Relaxed surfaces of Fe2SnS4 (P-42m)

Miller indices refer to the conventional cell with roughly a = 5.3 Å, c = 5.4 Å. A slab's termination, or an adsorbate's site, needn't be the most stable one. Unless it was free, the lattice is the bulk crystal's, which may come from another functional.

A (100) slab (16 Fe, 32 S and 8 Sn atoms), relaxed in r2SCAN:
56
Lattice="10.654 0 0 0 10.9508 0 0 0 24.934" pbc="T T F"
S 4.264 0.876 8.362
S 9.443 1.455 8.448
S 6.538 4.02 8.448
S 1.063 4.599 8.362
S 4.264 6.352 8.362
S 9.443 6.931 8.448
S 6.538 9.495 8.448
S 1.063 10.075 8.362
Sn 2.664 2.738 9.201
Sn 2.664 8.213 9.201
Fe 2.664 0 9.738
Fe 2.664 5.475 9.738
Sn 7.991 2.738 9.806
Sn 7.99 8.213 9.806
Fe 10.53 0.142 9.871
Fe 5.451 5.333 9.871
Fe 10.53 5.617 9.871
Fe 5.451 10.809 9.871
S 1.353 1.368 11.138
S 3.974 4.107 11.138
S 1.353 6.844 11.138
S 3.974 9.582 11.138
S 6.609 1.294 11.271
S 9.372 4.181 11.271
S 6.609 6.769 11.271
S 9.372 9.657 11.271
Fe 2.664 0 12.393
Fe 2.664 5.475 12.393
Fe 7.991 0 12.541
Fe 7.991 5.475 12.541
S 4.045 1.294 13.663
S 1.282 4.181 13.663
S 4.045 6.769 13.663
S 1.282 9.657 13.663
S 9.301 1.368 13.796
S 6.68 4.107 13.796
S 9.301 6.844 13.796
S 6.68 9.582 13.796
Fe 0.124 0.142 15.063
Sn 2.663 2.738 15.128
Fe 5.203 5.333 15.063
Fe 0.124 5.617 15.063
Sn 2.664 8.213 15.128
Fe 5.203 10.809 15.063
Fe 7.991 0 15.196
Fe 7.991 5.475 15.196
Sn 7.991 2.738 15.733
Sn 7.991 8.213 15.733
S 1.211 1.455 16.486
S 4.116 4.02 16.486
S 1.211 6.931 16.486
S 4.116 9.495 16.486
S 6.39 0.876 16.572
S 9.591 4.599 16.572
S 6.39 6.352 16.572
S 9.591 10.075 16.572

A (100) slab (8 Fe, 16 S and 4 Sn atoms), relaxed in r2SCAN with the first 14 atoms held:
28
Lattice="5.327 0 0 0 10.9508 0 0 0 23.6753" pbc="T T F"
Fe 0 0 9.804
Sn 2.664 2.738 9.804
Fe 0 5.475 9.804
Sn 2.664 8.213 9.804
S 1.259 1.307 11.208
S 4.068 4.168 11.208
S 1.259 6.783 11.208
S 4.068 9.643 11.208
Fe 2.664 0 12.467
Fe 2.664 5.475 12.467
S 4.068 1.307 13.726
S 1.259 4.168 13.726
S 4.068 6.783 13.726
S 1.259 9.643 13.726
S 4.041 1.249 8.428
S 1.286 4.226 8.428
S 4.041 6.724 8.428
S 1.286 9.702 8.428
Fe 2.664 0 9.789
Fe 2.664 5.475 9.789
Fe 0 0 15.174
Sn 2.664 2.738 15.215
Fe 0 5.475 15.174
Sn 2.663 8.213 15.215
S 1.21 1.324 16.5
S 4.116 4.151 16.5
S 1.211 6.8 16.5
S 4.117 9.627 16.5

A (201) slab (24 Fe, 48 S and 12 Sn atoms, net moment 4 μB), relaxed in r2SCAN with the first 36 atoms held:
84
Lattice="10.654 0 0 0 12.1777 0 0 0 28.6509" pbc="T T F"
S 1.259 4.32 11.37
S 6.586 4.32 11.37
Fe 2.664 2.594 11.93
Fe 7.991 2.594 11.93
Fe 0 8.682 11.93
Fe 5.327 8.682 11.93
S 1.259 0.867 12.49
S 6.586 0.867 12.49
S 4.068 6.892 12.622
S 9.395 6.892 12.622
Sn 2.664 11.144 13.128
Sn 7.991 11.144 13.128
S 4.068 3.219 13.634
S 9.395 3.219 13.634
S 1.259 9.244 13.765
S 6.586 9.244 13.765
Fe 0 1.428 14.325
Fe 5.327 1.428 14.325
Fe 2.664 7.517 14.325
Fe 7.991 7.517 14.325
S 1.259 5.791 14.885
S 6.586 5.791 14.885
S 4.068 11.816 15.017
S 9.395 11.816 15.017
Sn 2.664 3.89 15.523
Sn 7.991 3.89 15.523
S 4.068 8.142 16.029
S 9.395 8.142 16.029
S 1.259 1.99 16.161
S 6.586 1.99 16.161
Fe 2.664 0.263 16.721
Fe 7.991 0.263 16.721
Fe 0 6.352 16.721
Fe 5.327 6.352 16.721
S 1.259 10.715 17.281
S 6.586 10.715 17.281
S 6.409 2.983 7.717
S 9.15 9.775 7.759
Sn 4.337 11.972 7.807
Sn 8.208 1.261 7.929
S 4.015 9.501 7.932
S 1.104 3.043 7.988
S 3.974 5.168 8.823
S 9.488 5.616 8.867
S 1.469 11.817 8.921
S 6.602 11.774 9.149
Fe 10.583 10.332 9.261
Fe 7.812 9.922 9.448
Fe 2.573 3.505 9.496
Fe 5.365 3.564 9.528
Fe 2.589 10.015 9.497
Fe 10.512 3.747 9.599
S 1.031 8.45 9.857
S 6.558 8.078 10.069
S 3.994 1.897 10.215
S 9.27 1.984 10.231
Sn 8.036 6.178 10.647
Sn 2.642 6.416 10.603
S 9.326 10.444 11.196
S 4.053 10.459 11.262
S 9.38 4.575 17.389
S 3.999 4.59 17.454
Sn 7.969 8.619 18.048
Sn 2.709 8.857 18.004
S 3.943 0.873 18.42
S 9.321 0.96 18.436
S 1.231 6.956 18.582
S 6.358 6.584 18.794
Fe 5.185 11.288 19.052
Fe 0.038 11.471 19.123
Fe 7.916 5.019 19.154
Fe 2.485 5.112 19.203
Fe 7.9 11.53 19.155
Fe 5.256 4.703 19.39
S 1.275 3.261 19.502
S 6.796 3.218 19.73
S 4.161 9.419 19.784
S 9.301 9.867 19.828
Sn 2.881 1.595 20.722
S 9.342 5.534 20.719
S 6.431 11.992 20.663
Sn 9.664 3.062 20.844
S 3.823 5.26 20.892
S 1.082 12.051 20.934

A (101) slab (24 Fe, 48 S and 12 Sn atoms), relaxed in r2SCAN with the first 40 atoms held:
84
Lattice="10.654 0 0 0 15.2784 0 0 0 25.7345" pbc="T T F"
S 4.068 0.269 10.863
S 9.395 0.269 10.863
S 4.068 7.908 10.863
S 9.395 7.908 10.863
Fe 0 5.992 10.958
Fe 5.327 5.992 10.958
Fe 0 13.631 10.958
Fe 5.327 13.631 10.958
S 4.068 4.075 11.053
S 9.395 4.075 11.053
S 4.068 11.714 11.053
S 9.395 11.714 11.053
Sn 2.664 0.315 12.867
Sn 7.991 0.315 12.867
S 1.259 2.32 12.858
S 6.586 2.32 12.858
Fe 2.664 4.134 12.867
Fe 7.991 4.134 12.867
S 1.259 5.949 12.877
S 6.586 5.949 12.877
Sn 2.664 7.954 12.867
Sn 7.991 7.954 12.867
S 1.259 9.959 12.858
S 6.586 9.959 12.858
Fe 2.664 11.774 12.867
Fe 7.991 11.774 12.867
S 1.259 13.588 12.877
S 6.586 13.588 12.877
S 4.068 4.194 14.681
S 9.395 4.194 14.681
S 4.068 11.833 14.681
S 9.395 11.833 14.681
Fe 0 2.277 14.776
Fe 5.327 2.277 14.776
Fe 0 9.916 14.776
Fe 5.327 9.916 14.776
S 4.068 0.36 14.872
S 9.395 0.36 14.872
S 4.068 8 14.872
S 9.395 8 14.872
S 3.943 15.216 7.291
S 9.27 15.216 7.291
S 3.871 6.88 7.487
S 9.198 6.88 7.487
Sn 3.303 4.558 8.44
Sn 8.63 4.558 8.44
Sn 3.235 11.388 8.58
Sn 8.562 11.388 8.58
S 1.332 1.785 8.836
S 6.659 1.785 8.836
Fe 0.031 0.065 8.887
Fe 5.358 0.065 8.887
S 1.508 9.668 8.945
S 6.835 9.668 8.945
Fe 2.66 0.085 9.011
Fe 7.987 0.085 9.011
Fe 2.581 7.729 9
Fe 7.908 7.729 9
S 1.355 13.502 9.125
S 6.682 13.502 9.125
S 1.214 5.92 9.153
S 6.541 5.92 9.153
S 1.356 2.4 16.611
S 6.683 2.4 16.611
S 1.212 9.989 16.583
S 6.539 9.989 16.583
Fe 2.661 0.537 16.724
Fe 7.988 0.537 16.724
Fe 2.579 8.177 16.734
Fe 7.906 8.177 16.734
Fe 0.033 0.556 16.847
Fe 5.36 0.556 16.847
S 1.506 6.238 16.788
S 6.833 6.238 16.788
S 1.335 14.114 16.893
S 6.662 14.114 16.893
Sn 3.23 4.514 17.153
Sn 8.557 4.514 17.153
Sn 3.3 11.35 17.297
Sn 8.627 11.35 17.297
S 3.868 9.027 18.249
S 9.195 9.027 18.249
S 3.944 0.679 18.444
S 9.271 0.679 18.444

A (211) slab (20 Fe, 40 S and 10 Sn atoms), relaxed in r2SCAN with the first 22 atoms held:
70
Lattice="11.9116 0 0 2.3823 11.9424 0 0 0 25.2679" pbc="T T F"
S 5.328 4.327 10.597
S 12.474 10.298 10.597
S 11.218 1.877 11.52
S 8.966 4.724 11.509
S 6.453 7.848 11.52
S 4.202 10.695 11.509
Fe 7.147 3.327 11.574
Fe 2.382 9.298 11.574
Sn 1.191 0.816 12.667
S 3.076 2.378 12.672
Fe 10.72 3.802 12.667
Sn 8.338 6.787 12.667
S 10.223 8.35 12.672
Fe 5.956 9.773 12.667
S 12.474 5.277 12.781
S 7.71 11.249 12.781
S 6.453 2.828 13.704
S 4.202 5.674 13.693
S 13.6 8.799 13.704
S 11.349 11.646 13.693
Fe 2.382 4.277 13.759
Fe 9.529 10.248 13.759
S 1.96 8.964 7.145
S 8.881 -0.001 7.224
S 6.681 3.032 7.244
S 3.99 6.009 7.185
Fe 8.495 1.936 8.214
Sn 5.95 5.239 8.227
Fe 3.61 7.974 8.274
Sn 13.186 10.946 8.297
S 0.764 0.5 8.445
S 7.952 6.451 8.423
S 10.167 3.239 8.52
S 5.398 9.2 8.52
S 9.026 9.678 9.246
S 4.161 1.046 9.307
Fe 5.939 2.46 9.285
S 1.809 3.829 9.338
S 11.173 6.888 9.316
Fe 11.943 2.366 9.364
Fe 7.162 8.317 9.36
S 7.75 1.432 10.413
Fe 3.521 2.887 10.509
Sn 13.004 5.927 10.451
S 3.06 7.405 10.496
Fe 10.765 8.768 10.452
Sn 8.271 11.643 10.453
Sn 8.376 1.9 14.776
Fe 13.12 10.677 14.841
S 10.37 3.288 14.907
Fe 5.906 4.707 14.906
Sn 3.505 7.682 14.934
S 5.461 9.22 14.857
S 0.495 0.294 14.974
S 7.626 6.284 14.971
Fe 9.655 5.4 15.312
Fe 4.869 11.305 15.512
S 1.809 3.76 15.893
S 8.867 9.702 15.909
S 11.267 6.775 15.969
Fe 10.721 11.09 15.983
Fe 1.406 5.899 16.376
Fe 8.202 11.8 16.398
S 3.8 0.565 16.827
S 7.631 1.071 16.98
S 5.635 4.154 17.011
S 12.486 10.2 16.964
S 2.916 7.279 17.221
Sn 3.532 3.138 17.75
Sn 10.617 8.538 17.665
